Relaxed structures from a DFT study of interstitial He at the double Shockley stacking fault (6,2) on (0001) in SiC (P63mc); 4H polytype

They can include metastable forms, forms that only their symmetry keeps from distorting, and reference structures, such as a clean host or a free molecule. Many lattices were held, and may come from another functional. Learned potentials proposed many of the starting structures, and made any amorphous part.

A periodic cell with the fault and a point defect at one site (144 C, 1 He and 144 Si atoms), relaxed in r2SCAN:
289
Lattice="9.2277 -5.3276 0 0 10.6552 0 -1.538 0.8879 30.1994" pbc="T T T"
Si 4.615 -2.664 0.007
Si 7.691 -2.664 0.007
Si 0.001 0 0.007
Si 3.077 0 0.007
Si 6.153 0 0.007
Si 1.539 2.664 0.007
Si 4.615 2.663 0.007
Si 7.691 2.663 0.007
Si 0.001 5.327 0.007
Si 3.077 5.327 0.007
Si 6.153 5.327 0.007
Si 1.539 7.991 0.007
C 4.616 -2.664 1.892
C 7.691 -2.664 1.892
C 0.001 -0.001 1.893
C 3.077 0 1.892
C 6.153 -0.001 1.893
C 1.539 2.663 1.892
C 4.615 2.663 1.892
C 7.691 2.663 1.893
C 0.002 5.327 1.893
C 3.077 5.327 1.893
C 6.153 5.327 1.893
C 1.54 7.991 1.892
Si 7.691 -4.44 2.524
Si 3.078 -1.776 2.524
Si 6.153 -1.776 2.524
Si 1.539 0.887 2.524
Si 4.615 0.887 2.524
Si 7.691 0.887 2.524
Si 0.001 3.551 2.524
Si 3.077 3.551 2.524
Si 6.153 3.551 2.523
Si 1.54 6.215 2.524
Si 4.615 6.215 2.524
Si 0.002 8.879 2.524
C 7.691 -4.44 4.416
C 3.078 -1.776 4.415
C 6.154 -1.777 4.416
C 1.54 0.887 4.416
C 4.616 0.887 4.416
C 7.692 0.887 4.416
C 0.002 3.551 4.415
C 3.078 3.551 4.416
C 6.154 3.551 4.415
C 1.54 6.215 4.416
C 4.616 6.215 4.416
C 0.002 8.879 4.416
Si 4.616 -2.665 5.04
Si 7.692 -2.665 5.04
Si 0.002 -0.001 5.04
Si 3.078 -0.001 5.04
Si 6.154 -0.001 5.04
Si 1.54 2.663 5.04
Si 4.616 2.663 5.04
Si 7.692 2.663 5.04
Si 0.002 5.327 5.04
Si 3.078 5.327 5.04
Si 6.153 5.327 5.04
Si 1.54 7.991 5.04
C 4.615 -2.664 6.926
C 7.691 -2.664 6.926
C 0.001 0 6.926
C 3.078 0 6.926
C 6.154 -0.001 6.926
C 1.539 2.663 6.926
C 4.615 2.663 6.926
C 7.691 2.663 6.926
C 0.002 5.327 6.926
C 3.077 5.327 6.926
C 6.153 5.327 6.926
C 1.54 7.991 6.926
Si 6.153 -3.553 7.557
Si 1.539 -0.888 7.557
Si 4.616 -0.889 7.557
Si 7.692 -0.889 7.557
Si 0.001 1.775 7.558
Si 3.077 1.776 7.557
Si 6.153 1.775 7.557
Si 1.539 4.439 7.557
Si 4.615 4.439 7.557
Si 7.691 4.439 7.557
Si 0.001 7.104 7.557
Si 3.077 7.103 7.557
C 1.539 -0.887 9.449
C 4.616 -0.889 9.449
C 7.692 -0.889 9.449
C 0.001 1.775 9.449
C 3.077 1.775 9.449
C 6.153 1.775 9.449
C 1.539 4.439 9.449
C 4.613 4.439 9.449
C 7.689 4.439 9.449
C 0.001 7.104 9.449
C 3.076 7.104 9.449
C 6.152 7.102 9.449
Si 4.614 -2.664 10.074
Si 7.69 -2.665 10.073
Si 0 0 10.073
Si 3.078 0 10.073
Si 6.155 -0.002 10.073
Si 1.539 2.663 10.076
Si 4.615 2.662 10.073
Si 7.69 2.663 10.074
Si 0.001 5.328 10.073
Si 3.076 5.328 10.073
Si 6.151 5.326 10.073
Si 1.539 7.993 10.073
C 4.615 -2.665 11.962
C 7.689 -2.667 11.959
C 3.079 -0.001 11.959
C 6.157 -0.003 11.959
C 1.539 2.663 11.962
C 4.616 2.661 11.959
C 7.691 2.663 11.962
C 0.002 5.329 11.959
C 3.075 5.329 11.959
C 6.148 5.324 11.959
C 1.539 7.996 11.959
C -0.002 10.654 11.959
Si 3.078 -1.775 12.589
Si 6.153 -1.779 12.589
Si 1.539 0.884 12.587
Si 4.621 0.883 12.581
Si 7.693 0.888 12.589
Si 6.152 3.549 12.589
Si -0.002 3.553 12.587
Si 3.079 3.552 12.587
Si 1.539 6.221 12.581
Si 4.613 6.215 12.589
Si 7.685 6.211 12.581
Si -0.001 8.88 12.589
C 3.08 -1.775 14.477
C 6.153 -1.781 14.477
C 1.539 0.874 14.468
C 4.638 0.873 14.468
C 7.694 0.888 14.477
C 6.152 3.547 14.477
C -0.011 3.557 14.468
C 3.089 3.558 14.468
C 1.539 6.242 14.468
C 4.611 6.216 14.477
C 7.667 6.201 14.469
C -0.002 8.881 14.477
Si 4.62 -0.896 15.106
Si 7.689 -0.888 15.104
Si -0.045 1.748 15.087
Si 3.124 1.748 15.087
Si 6.162 1.774 15.106
Si 4.616 4.439 15.104
Si 7.686 4.431 15.106
Si 1.539 4.493 15.086
Si -0.003 7.111 15.106
Si 3.081 7.11 15.106
Si 6.144 7.102 15.106
Si 1.539 9.765 15.103
He 1.54 2.664 15.738
C 1.539 -0.888 16.994
C 4.617 -0.891 16.994
C 7.692 -0.889 16.995
C -0.011 1.767 17.005
C 3.09 1.768 17.005
C 6.156 1.774 16.994
C 4.614 4.438 16.995
C 7.688 4.437 16.994
C 1.539 4.453 17.005
C 0.001 7.105 16.994
C 3.078 7.105 16.994
C 6.15 7.102 16.994
Si 4.615 -2.664 17.622
Si 7.688 -2.667 17.625
Si 3.08 -0.003 17.625
Si 6.155 -0.002 17.621
Si 4.618 2.661 17.625
Si 7.691 2.663 17.622
Si 0.001 5.33 17.625
Si 3.077 5.33 17.625
Si 6.151 5.326 17.621
Si 1.539 7.992 17.621
Si -0.002 10.652 17.625
Si 1.539 2.663 17.68
C 4.615 -2.665 19.51
C 7.689 -2.663 19.514
C 3.076 -0.003 19.514
C 6.152 0 19.51
C 1.539 2.663 19.54
C 4.616 2.665 19.514
C 7.691 2.663 19.51
C -0.001 5.328 19.514
C 3.079 5.328 19.514
C 6.154 5.327 19.51
C 1.539 7.99 19.51
C 0.001 10.653 19.514
Si 7.691 -4.44 20.138
Si 6.151 -1.776 20.138
Si 1.539 0.881 20.146
Si 4.614 0.887 20.138
Si 7.689 0.888 20.138
Si -0.005 3.555 20.146
Si 3.082 3.554 20.146
Si 6.154 3.552 20.138
Si 1.539 6.215 20.138
Si 4.616 6.215 20.138
Si 0.001 8.877 20.138
Si 3.076 8.877 20.138
C 7.69 -4.44 22.025
C 6.151 -1.775 22.025
C 1.538 0.886 22.03
C 4.614 0.888 22.025
C 7.689 0.888 22.025
C -0.002 3.553 22.03
C 3.078 3.553 22.03
C 6.153 3.552 22.025
C 1.538 6.215 22.025
C 4.615 6.216 22.025
C 0.001 8.878 22.025
C 3.076 8.878 22.025
Si 6.152 -3.551 22.657
Si 4.613 -0.888 22.656
Si 7.688 -0.887 22.658
Si 0 1.775 22.658
Si 3.077 1.775 22.658
Si 6.152 1.776 22.657
Si 1.538 4.44 22.658
Si 4.616 4.44 22.658
Si 7.691 4.439 22.656
Si 0 7.103 22.657
Si 3.076 7.103 22.657
Si 1.538 9.765 22.658
C 6.152 -3.551 24.549
C 1.538 -0.889 24.55
C 4.613 -0.888 24.549
C 7.689 -0.887 24.55
C 0 1.776 24.55
C 3.076 1.776 24.55
C 6.151 1.777 24.549
C 1.538 4.44 24.55
C 4.614 4.44 24.55
C 7.69 4.44 24.549
C 0 7.103 24.549
C 3.076 7.103 24.549
Si 7.689 -4.44 25.173
Si 3.076 -1.776 25.173
Si 6.151 -1.775 25.173
Si 1.538 0.888 25.173
Si 4.614 0.888 25.173
Si 7.689 0.889 25.173
Si -0.001 3.552 25.173
Si 3.076 3.552 25.173
Si 6.152 3.552 25.173
Si 1.538 6.216 25.173
Si 4.614 6.216 25.173
Si 0 8.879 25.173
C 7.69 -4.44 27.059
C 3.076 -1.776 27.059
C 6.152 -1.776 27.059
C 1.538 0.888 27.059
C 4.614 0.888 27.059
C 7.69 0.888 27.059
C 0 3.552 27.059
C 3.076 3.552 27.059
C 6.152 3.552 27.059
C 1.538 6.216 27.059
C 4.614 6.216 27.059
C 0 8.88 27.059
Si 4.614 -2.664 27.69
Si 7.69 -2.664 27.69
Si 0 0 27.69
Si 3.076 0 27.69
Si 6.152 0 27.691
Si 1.538 2.664 27.69
Si 4.614 2.664 27.69
Si 7.69 2.664 27.69
Si 0 5.328 27.69
Si 3.076 5.328 27.69
Si 6.152 5.328 27.69
Si 1.538 7.992 27.69
C 4.615 -2.664 29.582
C 7.691 -2.664 29.582
C 0.001 0 29.582
C 3.077 0 29.582
C 6.153 0 29.582
C 1.539 2.664 29.582
C 4.615 2.664 29.582
C 7.691 2.664 29.582
C 0.001 5.327 29.582
C 3.077 5.328 29.582
C 6.153 5.327 29.582
C 1.539 7.991 29.582

A periodic cell with the fault and a point defect at one site (144 C, 1 He and 144 Si atoms), relaxed in r2SCAN:
289
Lattice="9.2277 -5.3276 0 0 10.6552 0 -1.538 0.8879 30.1994" pbc="T T T"
Si 4.615 -2.663 0.004
Si 7.69 -2.666 0.004
Si 3.075 -0.002 0.006
Si 6.157 -0.004 -0.003
Si 1.536 2.664 0.006
Si 4.615 2.664 0.006
Si 7.689 2.662 0.005
Si 0.001 5.327 0.004
Si 3.076 5.333 -0.003
Si 6.15 5.327 0.004
Si 9.222 5.324 -0.003
Si 1.536 7.992 0.004
C 4.616 -2.662 1.892
C 7.69 -2.668 1.892
C 3.076 -0.007 1.89
C 6.171 -0.012 1.882
C 1.532 2.666 1.89
C 4.619 2.666 1.89
C 7.689 2.66 1.892
C 0.003 5.328 1.892
C 3.076 5.349 1.882
C 6.148 5.328 1.892
C 1.535 7.993 1.892
C -0.02 10.644 1.882
Si 6.156 -1.782 2.525
Si 1.499 0.865 2.509
Si 4.652 0.865 2.508
Si 7.696 0.886 2.525
Si -0.001 3.552 2.523
Si 3.076 3.596 2.509
Si 6.152 3.552 2.523
Si 1.536 6.222 2.525
Si 4.616 6.222 2.525
Si 7.683 6.214 2.525
Si -0.005 8.874 2.525
Si 3.076 8.878 2.523
He 3.076 1.776 3.365
C 6.154 -1.778 4.418
C 1.512 0.873 4.425
C 4.639 0.873 4.425
C 7.693 0.887 4.418
C -0.006 3.555 4.417
C 3.076 3.581 4.425
C 6.157 3.555 4.417
C 1.537 6.219 4.418
C 4.614 6.219 4.418
C 7.686 6.215 4.418
C -0.003 8.877 4.418
C 3.076 8.873 4.417
Si 4.615 -2.663 5.044
Si 7.689 -2.666 5.044
Si 3.076 -0.012 5.049
Si 1.527 2.67 5.049
Si 4.624 2.67 5.049
Si 7.69 2.662 5.044
Si 0.001 5.329 5.044
Si 6.15 5.329 5.044
Si 1.536 7.992 5.044
Si 6.161 -0.006 5.052
Si 3.076 5.339 5.052
Si -0.01 10.65 5.052
C 4.614 -2.662 6.931
C 7.689 -2.664 6.931
C 3.075 -0.001 6.933
C 6.156 -0.002 6.936
C 1.536 2.665 6.933
C 4.614 2.665 6.933
C 7.689 2.664 6.931
C 0 5.328 6.931
C 3.075 5.333 6.937
C 6.15 5.328 6.931
C 1.537 7.993 6.931
C -0.005 10.653 6.937
Si 6.151 -3.551 7.563
Si 4.615 -0.888 7.564
Si 7.692 -0.889 7.566
Si -0.002 1.775 7.565
Si 3.075 1.777 7.562
Si 6.153 1.775 7.564
Si 1.538 4.442 7.564
Si 4.612 4.442 7.565
Si 7.686 4.439 7.566
Si -0.001 7.104 7.563
Si 3.075 7.107 7.566
Si 1.535 9.767 7.565
C 6.151 -3.551 9.456
C 1.537 -0.887 9.457
C 4.614 -0.887 9.456
C 7.691 -0.888 9.457
C -0.001 1.777 9.457
C 3.075 1.777 9.455
C 6.151 1.777 9.456
C 1.537 4.441 9.456
C 4.613 4.441 9.456
C 7.687 4.44 9.457
C -0.001 7.105 9.456
C 3.075 7.106 9.457
Si 4.614 -2.663 10.082
Si 7.689 -2.663 10.082
Si -0.002 0 10.081
Si 3.075 0.001 10.08
Si 6.152 0.001 10.081
Si 1.537 2.665 10.08
Si 4.613 2.665 10.08
Si 7.689 2.664 10.082
Si 0 5.329 10.082
Si 3.075 5.329 10.081
Si 6.15 5.329 10.082
Si 1.537 7.993 10.082
C 4.614 -2.663 11.968
C 7.69 -2.663 11.968
C 0 0 11.968
C 3.076 0.001 11.967
C 6.152 0.001 11.968
C 1.538 2.664 11.967
C 4.614 2.664 11.967
C 7.69 2.664 11.968
C 0 5.328 11.968
C 3.076 5.328 11.968
C 6.152 5.328 11.968
C 1.538 7.992 11.968
Si 7.69 -4.439 12.595
Si 3.076 -1.775 12.594
Si 6.152 -1.775 12.595
Si 1.538 0.888 12.594
Si 4.614 0.888 12.594
Si 7.69 0.888 12.595
Si 0 3.552 12.594
Si 3.076 3.552 12.594
Si 6.152 3.552 12.595
Si 1.538 6.216 12.595
Si 4.614 6.216 12.595
Si 0 8.88 12.595
C 7.69 -4.44 14.482
C 3.076 -1.776 14.481
C 6.152 -1.776 14.481
C 1.538 0.888 14.481
C 4.614 0.888 14.481
C 7.69 0.888 14.481
C 0.001 3.552 14.481
C 3.076 3.552 14.481
C 6.152 3.552 14.482
C 1.539 6.216 14.481
C 4.614 6.216 14.482
C 0 8.88 14.482
Si 6.152 -3.552 15.108
Si 1.538 -0.888 15.108
Si 4.614 -0.888 15.108
Si 7.69 -0.888 15.108
Si 0.001 1.776 15.108
Si 3.076 1.776 15.108
Si 6.152 1.776 15.108
Si 1.538 4.44 15.108
Si 4.614 4.44 15.108
Si 7.69 4.44 15.108
Si 0.001 7.104 15.108
Si 3.076 7.104 15.108
C 6.153 -3.552 16.995
C 1.539 -0.888 16.995
C 4.615 -0.888 16.995
C 7.691 -0.888 16.995
C 0.001 1.775 16.995
C 3.077 1.775 16.995
C 6.152 1.775 16.995
C 1.539 4.439 16.995
C 4.614 4.439 16.995
C 7.69 4.439 16.995
C 0.001 7.103 16.995
C 3.077 7.103 16.995
Si 4.615 -2.664 17.621
Si 7.691 -2.664 17.621
Si 0.001 -0.001 17.621
Si 3.077 -0.001 17.621
Si 6.153 -0.001 17.621
Si 1.539 2.663 17.621
Si 4.614 2.663 17.621
Si 7.69 2.663 17.621
Si 0.001 5.327 17.621
Si 3.077 5.327 17.621
Si 6.152 5.327 17.621
Si 1.539 7.991 17.621
C 4.615 -2.664 19.508
C 7.691 -2.664 19.508
C 0.001 -0.001 19.509
C 3.076 -0.001 19.508
C 6.152 -0.001 19.508
C 1.538 2.663 19.508
C 4.614 2.663 19.508
C 7.69 2.663 19.508
C 0.001 5.327 19.508
C 3.077 5.327 19.508
C 6.152 5.327 19.509
C 1.539 7.991 19.508
Si 7.69 -4.44 20.134
Si 3.077 -1.777 20.134
Si 6.153 -1.776 20.134
Si 1.538 0.887 20.135
Si 4.614 0.887 20.134
Si 7.69 0.887 20.134
Si 0.001 3.551 20.134
Si 3.076 3.551 20.134
Si 6.152 3.551 20.135
Si 1.539 6.215 20.134
Si 4.614 6.215 20.135
Si 0 8.878 20.134
C 7.69 -4.441 22.021
C 3.076 -1.777 22.021
C 6.152 -1.777 22.021
C 1.538 0.887 22.021
C 4.614 0.887 22.021
C 7.69 0.887 22.021
C 0 3.551 22.021
C 3.076 3.551 22.021
C 6.152 3.551 22.021
C 1.538 6.215 22.021
C 4.614 6.215 22.021
C 0 8.879 22.021
Si 6.152 -3.553 22.652
Si 1.538 -0.889 22.652
Si 4.614 -0.889 22.652
Si 7.69 -0.889 22.652
Si 0 1.775 22.652
Si 3.076 1.775 22.652
Si 6.152 1.775 22.652
Si 1.538 4.439 22.652
Si 4.614 4.439 22.652
Si 7.69 4.439 22.652
Si 0 7.103 22.652
Si 3.076 7.103 22.652
C 6.151 -3.552 24.544
C 1.537 -0.888 24.544
C 4.613 -0.888 24.544
C 7.689 -0.888 24.544
C -0.001 1.775 24.545
C 3.075 1.775 24.545
C 6.151 1.775 24.544
C 1.537 4.439 24.545
C 4.613 4.439 24.544
C 7.689 4.439 24.544
C -0.001 7.103 24.544
C 3.075 7.103 24.544
Si 3.075 -1.776 25.168
Si 6.151 -1.777 25.168
Si 1.537 0.888 25.169
Si 4.613 0.887 25.168
Si 7.689 0.888 25.168
Si -0.001 3.551 25.169
Si 3.075 3.551 25.169
Si 6.151 3.551 25.168
Si 1.537 6.215 25.168
Si 4.613 6.215 25.168
Si 7.689 6.215 25.169
Si -0.001 8.879 25.168
C 3.076 -1.776 27.054
C 6.151 -1.777 27.054
C 1.537 0.888 27.055
C 4.614 0.887 27.054
C 7.689 0.888 27.054
C -0.001 3.551 27.055
C 3.075 3.551 27.055
C 6.151 3.551 27.054
C 1.537 6.216 27.054
C 4.613 6.215 27.054
C 7.688 6.215 27.055
C -0.001 8.879 27.054
Si 4.613 -2.664 27.686
Si 7.689 -2.665 27.686
Si -0.001 0 27.686
Si 3.075 -0.001 27.686
Si 6.153 -0.001 27.685
Si 1.537 2.663 27.689
Si 4.613 2.663 27.686
Si 7.689 2.663 27.686
Si -0.001 5.328 27.686
Si 3.075 5.327 27.686
Si 6.15 5.326 27.685
Si 1.537 7.993 27.685
C 4.613 -2.664 29.579
C 7.689 -2.666 29.578
C 3.077 0 29.578
C 6.155 -0.003 29.576
C 1.538 2.663 29.581
C 4.614 2.662 29.578
C 7.689 2.663 29.579
C 0.001 5.328 29.578
C 3.075 5.328 29.578
C 6.147 5.325 29.576
C 1.538 7.996 29.576
C -0.002 10.655 29.578

A periodic cell with the fault and a point defect at one site (144 C, 1 He and 144 Si atoms), relaxed in r2SCAN:
289
Lattice="9.2277 -5.3276 0 0 10.6552 0 -1.538 0.8879 30.1994" pbc="T T T"
Si 7.69 -2.663 0.004
Si 6.162 0 0.007
Si 9.225 0.009 0.007
Si 4.615 2.665 0.004
Si 7.685 2.657 0.007
Si 3.081 5.336 0.007
Si 6.143 5.327 0.007
Si 1.539 7.991 0.004
Si 4.62 7.984 0.007
He 1.539 0.889 0.641
C 4.617 -2.666 1.893
C 7.691 -2.664 1.894
C 3.089 -0.007 1.904
C 6.156 -0.001 1.893
C 1.539 2.679 1.904
C 4.613 2.664 1.894
C 7.688 2.662 1.893
C 0 5.332 1.893
C 3.077 5.332 1.893
C 6.149 5.327 1.893
C 1.539 7.993 1.894
C -0.012 10.649 1.904
Si 3.081 -1.777 2.529
Si 6.154 -1.776 2.526
Si 4.618 0.886 2.529
Si 7.691 0.889 2.526
Si 0.001 3.557 2.529
Si 3.076 3.557 2.529
Si 6.15 3.551 2.526
Si 1.539 6.219 2.526
Si 4.615 6.216 2.526
Si 7.687 6.213 2.529
Si -0.003 8.879 2.529
Si 1.539 0.889 2.585
C 7.689 -4.438 4.423
C 3.076 -1.776 4.423
C 6.152 -1.775 4.42
C 1.538 0.889 4.449
C 4.615 0.89 4.423
C 7.69 0.889 4.419
C -0.001 3.553 4.423
C 3.077 3.553 4.423
C 6.152 3.553 4.42
C 1.538 6.216 4.42
C 4.614 6.216 4.419
C 0 8.879 4.423
Si 4.614 -2.663 5.046
Si 7.689 -2.662 5.047
Si 6.153 0.001 5.046
Si 4.615 2.665 5.047
Si 7.689 2.664 5.046
Si 0 5.329 5.046
Si 3.076 5.329 5.046
Si 6.151 5.328 5.046
Si 1.538 7.991 5.047
Si 3.082 -0.002 5.054
Si 1.538 2.671 5.054
Si -0.006 10.653 5.054
C 4.614 -2.663 6.932
C 7.689 -2.662 6.933
C 3.077 0 6.937
C 6.152 0.001 6.932
C 1.537 2.667 6.937
C 4.614 2.665 6.933
C 7.689 2.665 6.933
C 0 5.33 6.932
C 3.075 5.33 6.932
C 6.151 5.328 6.932
C 1.537 7.992 6.933
C -0.002 10.655 6.937
Si 6.151 -3.551 7.564
Si 1.537 -0.888 7.566
Si 4.615 -0.888 7.566
Si 7.69 -0.887 7.564
Si -0.001 1.777 7.566
Si 3.076 1.778 7.566
Si 6.151 1.777 7.564
Si 1.537 4.443 7.566
Si 4.613 4.441 7.564
Si 7.688 4.44 7.566
Si -0.001 7.105 7.564
Si 3.076 7.105 7.564
C 6.151 -3.551 9.456
C 1.537 -0.887 9.457
C 4.614 -0.887 9.457
C 7.689 -0.887 9.457
C -0.001 1.777 9.457
C 3.075 1.777 9.457
C 6.151 1.777 9.457
C 1.537 4.442 9.457
C 4.613 4.441 9.456
C 7.688 4.441 9.457
C -0.001 7.105 9.457
C 3.075 7.105 9.457
Si 4.613 -2.663 10.081
Si 7.689 -2.663 10.081
Si -0.001 0.001 10.082
Si 3.075 0.001 10.081
Si 6.151 0.001 10.081
Si 1.537 2.665 10.081
Si 4.613 2.665 10.081
Si 7.689 2.665 10.082
Si -0.001 5.329 10.081
Si 3.075 5.329 10.081
Si 6.151 5.329 10.081
Si 1.537 7.992 10.081
C 4.614 -2.663 11.968
C 7.69 -2.663 11.968
C 0 0 11.968
C 3.076 0 11.968
C 6.152 0.001 11.968
C 1.538 2.665 11.968
C 4.614 2.664 11.968
C 7.69 2.664 11.968
C 0 5.328 11.968
C 3.076 5.328 11.968
C 6.152 5.328 11.968
C 1.538 7.992 11.968
Si 7.69 -4.439 12.594
Si 3.076 -1.775 12.594
Si 6.152 -1.775 12.594
Si 1.538 0.889 12.594
Si 4.614 0.888 12.594
Si 7.69 0.888 12.594
Si 0 3.552 12.594
Si 3.076 3.552 12.594
Si 6.152 3.552 12.594
Si 1.538 6.216 12.594
Si 4.614 6.216 12.594
Si 0 8.88 12.594
C 7.69 -4.439 14.481
C 3.076 -1.776 14.481
C 6.152 -1.776 14.481
C 1.538 0.888 14.481
C 4.614 0.888 14.481
C 7.69 0.888 14.481
C 0 3.552 14.481
C 3.076 3.552 14.481
C 6.152 3.552 14.481
C 1.538 6.216 14.481
C 4.614 6.216 14.481
C 0 8.88 14.481
Si 6.152 -3.551 15.107
Si 1.538 -0.888 15.107
Si 4.614 -0.888 15.107
Si 7.69 -0.888 15.107
Si 0 1.776 15.107
Si 3.076 1.776 15.107
Si 6.152 1.776 15.107
Si 1.538 4.44 15.107
Si 4.614 4.44 15.107
Si 7.69 4.44 15.107
Si 0 7.104 15.107
Si 3.076 7.104 15.107
C 6.153 -3.552 16.994
C 1.539 -0.888 16.994
C 4.615 -0.888 16.994
C 7.691 -0.888 16.994
C 0.001 1.776 16.994
C 3.077 1.776 16.994
C 6.153 1.776 16.994
C 1.539 4.44 16.994
C 4.615 4.44 16.994
C 7.691 4.44 16.994
C 0.001 7.103 16.994
C 3.077 7.104 16.994
Si 4.615 -2.664 17.62
Si 7.691 -2.664 17.62
Si 0.001 0 17.62
Si 3.077 0 17.62
Si 6.152 0 17.62
Si 1.539 2.664 17.62
Si 4.615 2.664 17.62
Si 7.69 2.664 17.62
Si 0.001 5.328 17.62
Si 3.077 5.328 17.62
Si 6.153 5.328 17.62
Si 1.539 7.991 17.62
C 4.615 -2.664 19.507
C 7.691 -2.664 19.507
C 0.001 0 19.507
C 3.077 0 19.507
C 6.153 0 19.507
C 1.539 2.664 19.507
C 4.615 2.664 19.507
C 7.691 2.664 19.507
C 0.001 5.327 19.507
C 3.077 5.328 19.507
C 6.153 5.328 19.507
C 1.539 7.991 19.507
Si 7.691 -4.439 20.133
Si 3.077 -1.776 20.133
Si 6.153 -1.776 20.133
Si 1.539 0.888 20.133
Si 4.615 0.888 20.132
Si 7.691 0.888 20.133
Si 0.001 3.552 20.133
Si 3.077 3.552 20.133
Si 6.153 3.552 20.132
Si 1.539 6.215 20.133
Si 4.615 6.216 20.132
Si 0.001 8.879 20.133
C 7.691 -4.439 22.02
C 3.076 -1.776 22.019
C 6.152 -1.776 22.019
C 1.539 0.888 22.02
C 4.614 0.888 22.019
C 7.69 0.888 22.019
C 0.001 3.552 22.02
C 3.077 3.552 22.019
C 6.153 3.552 22.019
C 1.539 6.216 22.019
C 4.615 6.216 22.018
C 0.001 8.88 22.019
Si 4.614 -0.887 22.649
Si 6.152 1.776 22.649
Si 4.615 4.44 22.649
Si 0.001 7.103 22.649
Si 3.077 7.104 22.649
Si 6.153 -3.551 22.65
Si 1.538 -0.887 22.65
Si 7.69 -0.888 22.65
Si 0.001 1.776 22.652
Si 3.076 1.776 22.65
Si 1.539 4.44 22.65
Si 7.691 4.44 22.65
C 6.152 -3.551 24.542
C 1.538 -0.888 24.542
C 4.613 -0.887 24.54
C 7.69 -0.887 24.542
C 0 1.777 24.545
C 3.076 1.777 24.542
C 6.152 1.776 24.54
C 1.538 4.44 24.542
C 4.615 4.441 24.54
C 7.69 4.44 24.542
C 0 7.103 24.54
C 3.076 7.104 24.54
Si 7.69 -4.439 25.168
Si 3.076 -1.776 25.165
Si 6.151 -1.774 25.165
Si 1.539 0.888 25.168
Si 4.615 0.889 25.165
Si 7.689 0.889 25.165
Si 0 3.553 25.168
Si 3.078 3.553 25.165
Si 6.152 3.552 25.165
Si 1.539 6.216 25.165
Si 4.614 6.217 25.165
Si 0 8.878 25.165
C 6.15 -1.774 27.049
C 3.079 3.554 27.049
C 0.001 8.877 27.049
C 3.077 -1.777 27.051
C 1.54 0.887 27.055
C 4.616 0.889 27.051
C 7.689 0.89 27.051
C 0 3.554 27.055
C 6.152 3.55 27.051
C 1.54 6.218 27.051
C 4.612 6.217 27.051
C 7.688 6.215 27.055
Si 4.615 -2.664 27.684
Si 7.685 -2.66 27.685
Si 3.082 -0.003 27.678
Si 6.153 0.001 27.684
Si 1.543 2.667 27.684
Si 4.614 2.664 27.684
Si 7.69 2.665 27.684
Si 0 5.335 27.678
Si 3.076 5.328 27.684
Si 6.147 5.325 27.678
Si 1.539 7.993 27.684
Si 0 10.65 27.685
C 7.679 -2.657 29.57
C 3.101 -0.013 29.57
C 6.156 0.002 29.578
C 1.55 2.671 29.57
C 4.614 2.66 29.578
C 7.688 2.667 29.578
C 3.073 5.329 29.578
C 6.129 5.314 29.57
C 0.001 5.356 29.57
C 1.542 7.995 29.578
C 4.615 7.988 29.578
C 0.001 10.643 29.57
Si 1.585 0.862 30.186
Si 0.001 3.606 30.186
Si 7.644 6.189 30.186
